Relaxed surfaces of LaHf6N9 (P-31m)

Miller indices refer to the conventional cell with roughly a = 5.6 Å, c = 8.3 Å. A slab's termination, or an adsorbate's site, needn't be the most stable one. Unless it was free, the lattice is the bulk crystal's, which may come from another functional.

A (0001) slab (24 Hf, 4 La and 36 N atoms), relaxed in PBEsol:
64
Lattice="5.554 0 0 0 9.6199 0 0 0 32.7921" pbc="T T F"
La 5.507 0 8.203
N 3.816 0 9.708
N 0.87 1.469 9.67
N 0.915 4.81 9.724
N 0.87 8.151 9.67
N 3.701 3.153 9.773
N 3.701 6.467 9.773
Hf 1.839 3.228 10.57
Hf 4.593 4.81 10.57
Hf 1.839 6.392 10.57
Hf 1.891 0 10.807
Hf 4.608 1.658 10.81
Hf 4.608 7.962 10.81
N 2.742 4.81 12.041
N 2.791 1.569 12.119
N 0.011 3.18 12.102
N 0.011 6.44 12.102
N 2.791 8.051 12.119
N 0.063 0 12.163
Hf 0.914 4.81 13.428
Hf 0.946 1.627 13.542
Hf 3.721 3.197 13.499
Hf 3.721 6.423 13.499
Hf 0.946 7.993 13.542
Hf 3.688 0 13.593
N 4.669 1.561 14.519
N 1.9 3.285 14.476
N 4.575 4.81 14.452
N 1.9 6.335 14.476
N 4.669 8.058 14.519
N 1.788 0 14.551
La 2.722 4.81 16.35
La 0.055 0 16.442
N 0.989 4.81 18.241
N 3.756 0 18.34
N 0.877 1.525 18.316
N 3.662 3.249 18.273
N 3.662 6.371 18.273
N 0.877 8.094 18.316
Hf 4.643 4.81 19.2
Hf 4.61 1.613 19.293
Hf 1.831 3.183 19.25
Hf 1.831 6.437 19.25
Hf 4.61 8.007 19.293
Hf 1.863 0 19.365
N 2.714 4.81 20.629
N 2.766 1.63 20.69
N 5.54 3.241 20.674
N 5.54 6.379 20.674
N 2.766 7.99 20.69
N 0.035 0 20.751
Hf 3.723 3.152 21.982
Hf 0.886 4.81 21.985
Hf 3.723 6.468 21.982
Hf 3.738 0 22.222
Hf 0.938 1.582 22.222
Hf 0.938 8.038 22.222
N 4.63 1.657 23.019
N 4.63 7.963 23.019
N 1.862 0 23.069
N 1.907 3.341 23.122
N 4.515 4.81 23.084
N 1.907 6.279 23.122
La 2.824 4.81 24.589

A (0001) slab (12 Hf, 2 La and 18 N atoms), relaxed in PBEsol with the first 13 atoms held:
32
Lattice="5.554 0 0 -2.777 4.8099 0 0 0 30.8969" pbc="T T F"
N 0 0 12.108
N 2.777 1.603 12.108
N 0 3.207 12.108
Hf 3.682 0 13.519
Hf 0.936 1.622 13.519
Hf -1.841 3.188 13.519
N 1.782 0 14.501
N -0.891 1.543 14.501
N 1.886 3.267 14.501
La 0 0 16.396
N 3.772 0 18.291
N 0.891 1.543 18.291
N -1.886 3.267 18.291
La 0 0 8.141
N 3.813 0 9.656
N 0.87 1.508 9.656
N -1.907 3.302 9.656
Hf 1.889 0 10.769
Hf -0.944 1.636 10.769
Hf 1.833 3.174 10.769
Hf 1.88 0 19.314
Hf -0.94 1.628 19.314
Hf 1.837 3.181 19.314
N 0 0 20.649
N 2.777 1.603 20.622
N 0 3.207 20.622
Hf 3.709 0 22.152
Hf 0.923 1.598 22.152
Hf -1.854 3.212 22.152
N 1.855 0 22.973
N -0.928 1.607 22.973
N 1.849 3.203 22.973
